Relaxed structures: amorphous Ta52Ba30Te18 oxide

A learned potential made each cell by melting and quenching, and DFT then relaxed it at 0 K.

A cell of the glass, with its volume free (Ba10O67Ta18Te6), relaxed in r2SCAN+rVV10:
101
Lattice="11.7161 0 0 0 11.7161 0 0 0 11.7161" pbc="T T T"
O 11.516 6.688 0.204
Ta 7.214 6.711 0.301
Ta 0.546 2.192 0.355
O 7.007 2.157 0.453
Ta 0.946 5.32 0.573
O 4.191 0.312 0.737
O 11.141 3.994 0.696
Ta 2.539 11.303 0.735
O 8.757 9.614 0.99
O 10.749 1.256 1.081
O 1.661 3.373 1.561
O 6.098 4.288 1.814
O 5.88 7.087 1.81
O 11.486 10.114 1.809
O 1.398 0.896 1.857
Ba 9.016 3.328 2.011
O 8.034 6.211 2.192
O 1.16 5.707 2.43
Te 3.954 7.438 2.38
Ba 7.248 11.494 2.352
Ta 11.418 0.077 2.511
Ba 4.087 2.507 2.454
O 2.639 10.373 2.473
Ba 9.882 8.176 2.915
O 4.373 5.744 3.191
Ta 6.431 5.667 3.183
O 4.899 9.016 3.203
O 9.731 0.363 3.343
O 11.274 2.578 3.386
Ta 0.917 4.014 3.376
O 7.591 9.263 3.629
O 2.823 7.802 3.891
O 2.456 3.605 4.205
Ta 3.181 9.826 4.207
O 7.46 4.449 4.307
O 0.337 0.147 4.354
O 8.234 1.802 4.412
O 5.578 2.52 4.506
O 11.585 4.991 4.638
O 6.119 6.914 4.629
O 4.031 11.483 4.725
Ta 10.312 1.66 4.923
Ta 6.359 8.842 4.892
O 1.565 9.652 5.147
O 10.529 9.245 5.238
Te 7.101 2.936 5.465
O 4.432 9.12 5.696
O 9.724 3.259 5.756
Ta 11.667 10.509 5.791
O 6.488 10.597 5.817
O 0.322 2.374 5.949
O 10.328 0.245 6.196
Ba 3.48 6.641 6.283
O 7.546 8.178 6.311
Ta 11.523 4.194 6.431
Ba 3.088 2.55 6.491
Ta 4.817 11.176 6.575
O 2.641 11.423 6.846
O 5.438 4.537 6.931
O 1.489 4.802 6.885
O 5.15 1.165 7.051
O 10.473 5.712 7.211
Te 11.277 7.415 7.528
O 0.28 10.189 7.665
O 2.51 8.549 8.019
Ta 7.615 7.649 8.071
O 5.707 7.114 8.204
O 9.592 8.003 8.186
O 11.033 3.388 8.257
Te 8.739 11.039 8.259
Te 2.325 10.361 8.392
O 4.393 10.465 8.388
O 7.149 0.128 8.505
O 7.769 5.738 8.525
O 9.538 1.111 8.585
Ta 5.88 5.136 8.581
Te 11.342 1.62 8.741
O 3.148 2.655 9.128
O 3.936 5.348 9.094
O 7.355 9.167 9.102
O 0.156 7.06 9.226
O 6.258 3.535 9.634
Ba 5.256 0.903 9.936
Ba 10.007 5.14 10.007
O 9.298 10.525 10.051
Ta 3.133 4.066 10.281
Ba 4.019 7.852 10.264
O 11.017 2.092 10.497
O 1.277 3.804 10.788
O 5.896 5.825 10.919
Ba 11.371 9.051 10.974
O 8.652 7.432 11.073
Ta 7.78 9.665 11.131
O 1.662 0.896 11.15
O 2.391 9.819 11.345
O 2.625 5.79 11.481
O 6.327 8.386 11.455
O 6.763 11.099 11.504
O 4.356 3.395 11.567
Ta 6.366 3.764 11.608
O 8.018 4.777 11.69

A cell of the glass, with its volume free (Ba10O67Ta18Te6), relaxed in r2SCAN+rVV10:
101
Lattice="11.7219 0 0 0 11.7219 0 0 0 11.7219" pbc="T T T"
O 5.867 2.601 0.146
O 8.596 6.941 0.324
O 6.562 8.769 0.258
Ta 7.13 10.798 0.289
O 8.458 3.392 0.413
Ba 10.578 5.136 0.408
O 3.083 9.981 0.361
O 3.528 0.955 0.517
Ta 5.503 4.545 0.481
Ta 2.402 4.532 0.696
O 10.881 8.639 0.697
Ta 1.891 11.273 0.733
O 10.571 0.245 0.8
Ta 9.445 1.868 1.161
O 8.709 10.177 1.278
O 1.409 5.832 1.457
O 4.094 3.846 1.709
O 6.382 5.382 1.819
O 1.858 3.06 1.874
O 0.717 10.238 1.915
Ta 10.493 10.184 2.007
O 10.584 2.877 2.115
O 6.32 10.885 2.088
Ta 3.413 1.932 2.244
O 5.316 1.706 2.395
O 8.11 1.4 2.514
O 2.294 0.379 2.556
Ba 7.747 7.743 2.581
Te 4.292 9.957 3.069
O 9.817 5.826 3.246
O 10.127 8.981 3.345
Ta 6.583 0.698 3.385
O 10.4 11.666 3.4
Ba 0.877 7.671 3.473
O 5.334 8.511 3.712
Ba 0.389 2.049 4.085
O 3.397 2.396 4.111
Ba 5.301 4.451 4.174
O 4.837 11.407 4.181
O 3 9.331 4.35
O 3.041 6.47 4.508
O 7.756 11.407 4.714
O 6.05 1.814 4.833
Te 9.543 5.326 5.026
O 7.879 4.453 5.085
Te 9.617 11.143 5.079
O 10.696 3.893 5.339
Ta 3.942 7.808 5.369
Ta 4.06 1.383 5.676
O 0.297 9.229 5.748
O 9.939 1.072 5.847
O 5.414 6.473 5.873
O 2.317 0.91 6.048
O 5.676 8.905 6.333
O 4.525 2.854 6.654
Ba 7.559 2.179 6.828
O 4.848 11.659 6.77
O 3.048 8.237 6.876
Te 10.892 8.329 6.878
O 0.279 6.657 6.95
Te 6.775 7.405 6.994
O 10.12 10.179 7.511
Ba 2.115 10.666 7.641
Ta 5.885 10.37 7.653
Ba 10.929 3.172 7.936
O 7.556 9.163 7.885
O 7.3 11.635 8.097
O 1.844 3.37 8.431
Ba 4.468 4.591 8.493
O 5.859 6.939 8.512
O 0.204 8.597 8.528
Ta 0.865 6.569 8.83
Ta 8.888 10.73 8.8
O 4.711 9.932 8.927
O 9.644 0.745 8.97
O 8.479 3.409 9.017
O 2.629 6.161 8.975
O 0.551 1.144 9.069
O 6.102 2.017 9.407
O 11.388 5.316 9.388
O 3.333 0.993 9.476
Ta 1.962 2.386 9.936
O 9.679 8.106 9.891
O 7.821 9.94 10.317
O 10.2 10.54 10.279
Ta 11.105 0.571 10.505
Ta 7.536 2.886 10.488
Ba 3.904 8.08 10.52
O 6.568 4.614 10.557
O 0.957 7.539 10.59
Te 7.814 7.853 10.641
Ta 4.77 1.37 10.691
O 3.648 3.163 10.716
Ta 11.321 8.889 10.653
O 0.746 10.501 10.872
O 10.353 2.225 11.017
O 1.23 3.879 11.096
O 5.543 11.42 11.101
O 7.934 0.806 11.481
O 1.131 1.143 11.451
O 3.998 5.649 11.695

A cell of the glass, with its volume free (Ba11O68Ta18Te6), relaxed in r2SCAN+rVV10:
103
Lattice="11.8542 0 0 0 11.8542 0 0 0 11.8542" pbc="T T T"
O 0.46 3.454 0.188
O 10.694 8.355 0.226
Ta 3.052 6.966 0.388
O 2.807 9.182 0.427
O 7.694 6.975 0.527
Ta 6.517 8.491 0.633
O 7.96 9.825 0.572
Ba 11.029 1.198 0.73
O 8.282 0.93 0.899
O 3.254 5.188 0.896
Ba 3.121 1.916 0.965
Te 9.903 9.907 1.101
O 9.53 5.325 1.237
O 4.838 7.693 1.317
Ta 11.317 4.599 1.379
O 5.531 10.115 1.511
Ta 6.661 11.777 1.458
O 5.519 1.237 1.952
O 0.732 5.642 2.23
O 0.054 10.378 2.163
Ta 8.597 6.643 2.303
O 2.622 7.393 2.276
O 3.267 11.201 2.262
Ta 3.686 9.311 2.361
O 1.239 1.158 2.482
O 11.01 3.27 2.533
O 9.749 8.11 2.528
O 7.164 8.145 2.695
O 7.036 5.685 3.01
O 2.866 3.552 3.123
Ta 2.619 5.374 3.091
Ta 1.42 11.24 3.059
O 7.613 11.467 3.215
O 8.208 2.367 3.528
Ba 5.861 3.386 3.492
O 2.221 9.456 3.598
O 4.414 5.801 3.684
Ta 5.839 7.108 3.708
Ba 0.152 7.815 3.831
O 4.809 8.791 3.824
O 9.679 5.882 3.851
Ta 8.239 0.896 4.524
Ba 0.732 2.562 4.641
O 10.296 0.811 4.668
O 1.715 5.677 4.67
O 0.819 11.589 4.811
O 6.328 0.869 5.278
O 6.461 7.216 5.393
O 7.794 4.603 5.483
Te 10.729 10.983 5.507
Ta 9.602 5.325 5.638
Ba 6.512 9.87 5.831
O 10.757 3.98 5.899
O 8.819 11.101 5.913
O 5.558 3.425 6.161
O 8.234 2.008 6.323
O 10.515 6.954 6.283
Te 6.466 1.937 6.967
Te 6.718 5.122 6.997
O 1.24 9.001 6.956
O 1.622 2.351 7.225
O 11.457 11.484 7.205
Ba 1.469 5.973 7.264
O 8.633 5.769 7.487
O 7.939 8.392 7.636
O 3.577 0.35 7.873
Ta 9.535 7.587 7.926
O 3.959 6.306 8.029
O 10.266 9.427 7.957
Ba 10.067 2.036 8.081
O 7.103 3.638 8.164
Ta 0.286 9.733 8.256
O 5.881 10.671 8.252
Ta 1.97 1.297 8.656
O 11.753 7.525 8.728
O 10.932 4.386 8.779
Te 5.038 7.511 9.011
O 1.371 11.246 9.083
Te 4.926 0.076 9.203
O 7.913 0.988 9.261
O 6.335 6.18 9.264
O 1.83 4.664 9.533
O 0.383 2.025 9.69
Ba 8.141 10.226 9.67
O 9.536 7.405 9.837
O 3.136 1.996 9.934
Ba 4.429 4.253 9.907
Ta 0.273 3.933 10.09
O 0.689 9.227 10.228
O 3.841 10.661 10.179
Ba 8.427 5.112 10.529
O 4.059 6.971 10.6
Ta 11.475 7.406 10.64
O 6.163 8.627 10.692
O 9.421 2.642 10.885
Ta 2.11 10.386 10.92
Ta 7.761 1.71 11.002
O 6.565 3.113 11.094
O 11.204 5.544 11.126
O 6.414 0.099 11.358
O 1.366 7.031 11.428
O 10.226 10.843 11.353
O 1.591 11.826 11.814

A cell of the glass, with its volume free (Ba10O67Ta18Te6), relaxed in r2SCAN+rVV10:
101
Lattice="11.7681 0 0 0 11.7681 0 0 0 11.7681" pbc="T T T"
O 9.317 4.242 0.03
Ta 7.371 4.766 0.027
Ta 3.816 4.125 0.19
Ba 0.813 8.056 0.17
O 6.846 9.06 0.237
O 10.005 8.501 0.362
O 5.489 4.988 0.678
Te 5.308 8.061 0.691
O 11.051 2.456 0.788
O 1.855 10.775 0.834
O 6.303 0.647 1.014
O 4.288 9.608 1.029
O 0.924 4.539 1.437
Te 1.454 2.747 1.554
O 7.532 3.691 1.628
Ta 9.299 2.886 1.826
O 3.284 3.496 1.975
O 9.408 1.014 2.258
O 11.582 6.908 2.322
Ta 2.746 10.229 2.334
O 2.25 8.407 2.445
Te 11.215 11.744 2.479
O 10.386 4.206 2.742
O 4.054 11.645 2.845
Ba 5.626 2.575 2.85
Ta 0.325 5.379 3.121
O 10.201 10.45 3.308
O 1.169 10.903 3.379
O 8.518 2.959 3.755
O 1.14 3.329 3.836
O 1.94 5.996 3.927
O 11.379 1.066 4.021
Te 6.238 6.578 4.047
O 4.386 7.363 3.996
O 5.583 4.843 4.099
O 8.309 5.94 4.059
Ba 9.982 8.104 4.172
Ta 2.588 7.734 4.404
O 3.198 9.821 4.495
O 6.15 0.831 4.638
Ta 9.376 4.496 4.571
O 6.094 9.83 4.641
Ta 4.934 11.191 4.562
O 10.972 5.676 4.7
Ba 8.778 0.428 4.776
O 0.836 8.691 4.986
Ta 0.688 2.277 5.335
O 10.685 3.142 5.403
Ta 1.282 10.549 5.43
O 1.875 0.723 5.574
O 6.276 6.756 5.9
O 2.782 7.274 6.197
Ba 3.975 4.882 6.255
O 8.914 4.589 6.449
O 11.559 10.965 6.432
O 4.439 11.538 6.418
O 1.766 3.358 6.498
O 8.506 1.928 6.841
O 9.855 8.397 6.8
O 2.315 10.128 6.966
Ba 4.828 8.712 7.119
O 11.347 1.728 7.238
Ta 9.849 3.065 7.302
Ba 0.475 7.46 7.54
Ba 6.783 0.263 7.62
O 11.435 4.47 7.741
O 7.311 9.418 7.676
O 5.822 3.471 7.794
O 9.347 11.285 7.756
Ta 3.125 11.718 7.901
Ba 7.379 5.85 8.125
Ta 9.082 9.35 8.201
O 4.712 6.451 8.364
Ta 11.214 11.651 8.367
Te 1.175 3.674 8.511
O 1.386 0.219 8.648
O 2.048 5.363 8.553
O 4.003 1.582 8.714
O 11.142 9.886 8.966
O 9.333 3.371 9.131
O 4.036 10.686 9.059
Ta 5.301 2.88 9.441
O 9.054 7.637 9.375
O 2.195 7.776 9.547
Ta 3.413 6.419 9.715
O 10.724 1.104 9.852
O 4.04 4.298 9.881
O 6.508 1.214 9.968
O 8.545 10.007 10.126
O 0.066 3.847 10.25
O 6.83 4.092 10.172
Ta 10.361 2.826 10.686
O 4.782 7.67 10.711
Ta 8.548 8.395 11.093
Ba 3.855 0.217 11.363
Te 7.528 0.424 11.449
O 4.892 2.611 11.474
O 2.235 2.769 11.573
O 2.94 5.822 11.552
O 7.67 6.587 11.553
O 8.616 1.961 11.69

A cell of the glass, with its volume free (Ba10O64Ta16Te7), relaxed in r2SCAN+rVV10:
97
Lattice="11.6957 0 0 0 11.6957 0 0 0 11.6957" pbc="T T T"
Ta 2.426 11.009 0.031
O 10.178 1.547 0.058
Ba 0.855 2.94 0.099
Ta 8.055 6.244 0.122
Ta 10.42 11.439 0.112
O 4.195 10.142 0.346
O 2.737 0.974 0.696
Ba 4.955 2.75 0.735
O 6.569 5.347 0.713
O 6.846 8.449 0.67
O 8.769 10.571 0.744
O 0.482 5.417 0.895
Te 5.948 10.113 1.123
Ba 8.613 3.115 1.527
O 3.432 4.843 1.515
O 1.75 9.864 1.519
Ta 2.185 6.141 1.614
O 9.161 6.008 1.781
O 0.106 7.623 1.87
O 11.042 11.011 1.919
O 6.73 1.168 1.957
Ta 10.88 5.865 2.521
Ta 0.121 9.363 2.631
O 5.006 9.213 2.669
O 10.837 3.975 2.803
O 2.977 7.468 2.758
O 1.555 2.571 2.88
O 6.504 3.742 3.019
Ba 5.552 6.276 3.02
O 4.403 2.042 3.088
O 1.199 5.463 3.372
O 10.137 8.971 3.508
Ta 3.252 9.29 3.509
Ba 8.726 11.205 3.56
O 3.038 11.286 3.616
Ta 6.465 1.946 3.669
Ta 2.892 1.427 3.981
O 8.311 2.015 4.033
O 1.26 9.267 4.055
Te 0.842 3.757 4.203
O 7.745 7.193 4.229
O 10.466 6.411 4.252
O 2.726 3.733 4.814
O 6.055 0.313 4.895
Ta 9.215 7.985 4.964
O 1.157 1.291 5.113
O 3.794 8.879 5.146
O 5.22 5.104 5.288
O 10.681 11.325 5.255
Ba 8.074 4.48 5.416
O 3.74 1.647 5.648
O 6.049 2.72 5.559
O 8.367 9.512 5.619
Te 0.712 11.278 5.908
Ta 4.31 3.713 5.999
O 10.947 8.375 6.434
Ba 5.919 9.245 6.516
O 10.286 3.813 6.585
O 9.026 6.723 6.571
Ta 5.537 1.024 6.675
Te 11.098 6.643 7.154
O 4.224 11.368 7.329
O 3.632 4.844 7.421
O 6.52 6.915 7.438
O 6.927 0.242 7.523
O 1.041 4.187 7.552
Ba 9.354 11.082 7.632
O 0.318 0 7.67
O 5.002 2.662 7.672
Te 11.249 2.839 7.811
O 8.065 4.8 8.403
O 1.016 6.815 8.435
Ta 8.052 6.964 8.391
O 9.329 2.057 8.465
Te 2.981 10.45 8.459
Ta 2.204 5.255 8.588
O 10.115 6.899 8.781
O 8.053 8.844 8.938
O 4.415 9.241 8.885
O 3.596 6.666 9.245
Ba 5.522 4.687 9.296
O 10.898 3.758 9.508
Ta 8.827 3.534 9.566
O 3.058 11.665 9.89
O 2.397 4.268 10.105
O 7.211 6.596 10.107
O 9.795 10.46 10.208
O 2.326 9.197 10.314
O 7.366 2.954 10.523
Te 3.87 8.035 10.493
Ba 0.031 7.696 10.733
Ta 8.205 9.461 10.86
O 6.566 10.413 10.884
O 9.13 4.878 11.091
O 0.543 11.211 11.21
O 9.165 7.901 11.453
O 2.522 7.085 11.688

A cell of the glass, with its volume free (Ba10O67Ta18Te6), relaxed in r2SCAN+rVV10:
101
Lattice="11.7313 0 0 0 11.7313 0 0 0 11.7313" pbc="T T T"
O 4.612 3.57 0.043
O 4.65 6.352 0.086
Ba 4.377 1.091 0.31
Te 10.409 4.564 0.497
O 6.953 8.365 0.451
O 10.73 7.78 0.687
O 0.334 5.414 0.765
O 7 1.613 0.876
O 4.013 8.966 0.887
Ta 0.766 7.292 1.343
O 1.441 9.131 1.443
O 11.418 2.949 1.598
O 6.729 4.931 1.598
Ba 7.182 10.665 1.926
O 9.626 9.903 2.006
O 2.659 2.356 2.164
O 2.57 6.746 2.187
Te 4.044 5.569 2.27
Te 7.436 2.68 2.427
Ta 9.739 8.109 2.422
O 9.167 6.093 2.486
O 5.335 6.815 2.849
O 7.737 8.096 2.826
Ta 0.987 2.796 2.937
O 5.523 2.765 2.897
O 4.108 0.194 2.985
Ta 7.298 6.094 2.956
O 11.579 7.461 3.017
O 7.67 1.214 3.546
Ba 3.566 9.169 3.532
O 0.934 4.635 3.553
Ta 4.073 1.877 3.713
O 0.415 1.357 3.899
O 7.357 4.391 4.089
Ba 10.556 11.049 4.143
O 3.692 5.301 4.224
O 9.685 8.432 4.353
O 5.913 9.164 4.401
O 2.511 2.892 4.651
O 8.159 10.554 4.72
O 7.543 6.608 4.912
Ta 7.635 8.766 4.851
Ta 2.088 4.796 5.136
O 1.087 9.773 5.115
Ba 10.399 6.105 5.192
O 4.503 1.419 5.446
O 1.548 6.711 5.49
Ba 1.927 0.413 5.909
O 0.259 4.207 5.898
Ta 7.166 4.797 6.042
Ba 7.105 0.674 6.058
O 3.851 10.332 6.06
O 10.052 0.859 6.302
Ta 1.1 8.375 6.323
O 6.35 3.241 6.528
O 7.736 8.552 6.755
O 8.805 4.694 6.893
O 2.444 4.509 7.05
O 11.219 8.153 7.091
O 6.271 6.02 7.181
O 0.817 2.029 7.596
O 5.156 8.356 7.644
Ta 0.557 3.949 7.737
O 2.381 8.665 7.66
Ta 4.064 9.872 7.778
Ta 10.692 1.187 7.941
Ba 4.326 2.566 8.098
O 10.475 3.164 8.209
Ta 6.889 7.56 8.157
O 11.242 5.493 8.294
O 5.615 11.061 8.268
O 0.028 11.349 8.263
O 2.834 11.365 8.398
O 8.485 6.515 8.676
O 9.037 0.92 8.908
Ta 9.445 4.845 8.956
Ba 3.05 6.464 9.125
O 7.651 9.262 9.226
O 4.817 4.68 9.374
O 1.596 4.011 9.478
O 8.219 3.577 9.638
Ta 1.456 11.594 9.672
O 5.948 7.249 9.83
Ba 10.372 8.328 9.764
Ta 6.865 10.862 9.781
O 6.619 1.259 9.853
O 2.576 1.631 10.031
O 3.753 8.93 10.043
O 0.932 9.79 10.127
O 0.136 1.275 10.23
Te 8.334 1.664 10.611
O 11.016 3.544 10.745
O 9.809 5.713 10.696
Te 1.209 2.781 10.886
Te 5.724 4.816 11.007
O 8.267 11.41 11.014
O 5.678 10.361 11.073
O 1.608 7.484 11.222
Ta 5.36 8.253 11.396
O 2.391 11.222 11.409
Ta 2.384 9.275 11.461
